Relaxed crystal structures

NaFeAlH6 (P312), relaxed in r2SCAN+rVV10:
{"group": "P312", "cell": {"a": 4.257, "c": 4.986}, "sites": [["Na", "1a", 0, 0, 0], ["Fe", "1d", "1/3", "2/3", 0.5], ["Al", "1f", "2/3", "1/3", 0.5], ["H", "6l", 0.039, 0.3841, 0.302]]}

CsFeAlH6 (P312), relaxed in r2SCAN+rVV10:
{"group": "P312", "cell": {"a": 4.289, "c": 6.511}, "sites": [["Cs", "1a", 0, 0, 0], ["Fe", "1d", "1/3", "2/3", 0.5], ["Al", "1f", "2/3", "1/3", 0.5], ["H", "6l", 0.0391, 0.3802, 0.3501]]}

NaFeAlH6 (P42/mmc), relaxed in r2SCAN+rVV10:
{"group": "P4_2/mmc", "cell": {"a": 4.719, "c": 6.719}, "sites": [["Na", "2e", 0, 0, 0.25], ["Fe", "2c", 0, 0.5, 0], ["Al", "2d", 0, 0.5, 0.5], ["H", "4i", 0, 0.5, 0.2429], ["H", "8q", 0.2414, 0.2549, 0]]}

CsFeAlH6 (C2/m), no spin, relaxed in r2SCAN+rVV10:
{"group": "C2/m", "cell": {"a": 7.71, "b": 7.829, "c": 4.358, "beta": 107.93}, "sites": [["Cs", "2b", 0, 0.5, 0], ["Fe", "2a", 0, 0, 0], ["Al", "2c", 0, 0, 0.5], ["H", "4i", 0.1796, 0, 0.3069], ["H", "8j", 0.9086, 0.1437, 0.1593]]}

CsFeAlH6 (C2/m), relaxed in r2SCAN+rVV10:
{"group": "C2/m", "cell": {"a": 7.719, "b": 7.829, "c": 4.359, "beta": 108.09}, "sites": [["Cs", "2b", 0, 0.5, 0], ["Fe", "2a", 0, 0, 0], ["Al", "2c", 0, 0, 0.5], ["H", "4i", 0.1796, 0, 0.3076], ["H", "8j", 0.9084, 0.1437, 0.1582]]}

CsFeAlH6 (P-3m1), relaxed in r2SCAN+rVV10:
{"group": "P-3m1", "cell": {"a": 6.371, "c": 8.664}, "sites": [["Cs", "2d", "1/3", "2/3", 0.1805], ["Fe", "1a", 0, 0, 0], ["Fe", "1b", 0, 0, 0.5], ["Al", "2c", 0, 0, 0.2526], ["H", "6i", 0.1198, 0.8802, 0.897], ["H", "6i", 0.1196, 0.8804, 0.396]]}

FeTlAlH6 (C2/m), relaxed in r2SCAN+rVV10:
{"group": "C2/m", "cell": {"a": 7.138, "b": 7.235, "c": 4.357, "beta": 109.01}, "sites": [["Tl", "2b", 0, 0.5, 0], ["Fe", "2a", 0, 0, 0], ["Al", "2c", 0, 0, 0.5], ["H", "4i", 0.1965, 0, 0.3135], ["H", "8j", 0.9041, 0.1564, 0.1578]]}

Cs3Fe2AuAl2H12 (P-1), relaxed in r2SCAN+rVV10:
{"group": "P-1", "cell": {"a": 5.387, "b": 15.614, "c": 4.353, "alpha": 81.87, "beta": 115.26, "gamma": 90}, "sites": [["Cs", "1a", 0, 0, 0], ["Cs", "2i", 0.9207, 0.3632, 0.7837], ["Au", "1e", 0.5, 0.5, 0], ["Fe", "2i", 0.4605, 0.1822, 0.8868], ["Al", "2i", 0.4608, 0.1823, 0.3868], ["H", "2i", 0.5819, 0.256, 0.1224], ["H", "2i", 0.3393, 0.1083, 0.651], ["H", "2i", 0.61, 0.1076, 0.2123], ["H", "2i", 0.3104, 0.2568, 0.5614], ["H", "2i", 0.1928, 0.1825, 0.9526], ["H", "2i", 0.7283, 0.1817, 0.8214]]}

Cs4Fe3AuAl3H18 (P-1), relaxed in r2SCAN+rVV10:
{"group": "P-1", "cell": {"a": 5.414, "b": 21.102, "c": 4.352, "alpha": 83.94, "beta": 115.16, "gamma": 89.99}, "sites": [["Cs", "2i", 0.4715, 0.1336, 0.92], ["Cs", "2i", 0.4131, 0.3999, 0.7626], ["Au", "1c", 0, 0.5, 0], ["Fe", "1a", 0, 0, 0], ["Fe", "2i", 0.9427, 0.2671, 0.8397], ["Al", "1b", 0, 0, 0.5], ["Al", "2i", 0.9428, 0.2672, 0.3396], ["H", "2i", 0.7338, 0.0001, 0.0664], ["H", "2i", 0.1231, 0.0546, 0.2459], ["H", "2i", 0.1464, 0.9454, 0.3144], ["H", "2i", 0.6764, 0.2673, 0.906], ["H", "2i", 0.2092, 0.2667, 0.7737], ["H", "2i", 0.0672, 0.3214, 0.0868], ["H", "2i", 0.8184, 0.2127, 0.5924], ["H", "2i", 0.0872, 0.2121, 0.1528], ["H", "2i", 0.7981, 0.3221, 0.5266]]}

Cs4Fe3AuAl3H18 (P2/m), relaxed in r2SCAN+rVV10:
{"group": "P2/m", "cell": {"a": 7.601, "b": 15.017, "c": 4.358, "beta": 107.47}, "sites": [["Au", "1c", 0, 0, 0.5], ["Cs", "1d", 0.5, 0, 0], ["Cs", "2i", 0, 0.2209, 0], ["Cs", "1e", 0.5, 0.5, 0], ["Fe", "2j", 0.5, 0.2463, 0], ["Al", "2l", 0.5, 0.2497, 0.5], ["Fe", "1b", 0, 0.5, 0], ["Al", "1f", 0, 0.5, 0.5], ["H", "2n", 0.182, 0.5, 0.3047], ["H", "4o", 0.9096, 0.576, 0.1602], ["H", "4o", 0.681, 0.2468, 0.305], ["H", "4o", 0.404, 0.3207, 0.1558], ["H", "4o", 0.407, 0.1729, 0.1654]]}

Cs4Fe3AuAl3H18 (R3), relaxed in r2SCAN+rVV10:
{"group": "R3", "cell": {"a": 4.303, "c": 73.172}, "sites": [["Au", "3a", 0, 0, 0.5], ["Cs", "3a", 0, 0, 0.0445], ["Cs", "3a", 0, 0, 0.9556], ["Cs", "3a", 0, 0, 0.1333], ["Cs", "3a", 0, 0, 0.8666], ["Fe", "3a", 0, 0, 0.3334], ["Fe", "3a", 0, 0, 0.4223], ["Fe", "3a", 0, 0, 0.2445], ["Al", "3a", 0, 0, 0.6667], ["Al", "3a", 0, 0, 0.7556], ["Al", "3a", 0, 0, 0.5778], ["H", "9b", 0.0393, 0.3806, 0.9867], ["H", "9b", 0.6188, 0.961, 0.0134], ["H", "9b", 0.0393, 0.3808, 0.0757], ["H", "9b", 0.6182, 0.9611, 0.1023], ["H", "9b", 0.0394, 0.3801, 0.8978], ["H", "9b", 0.6185, 0.9612, 0.9245]]}
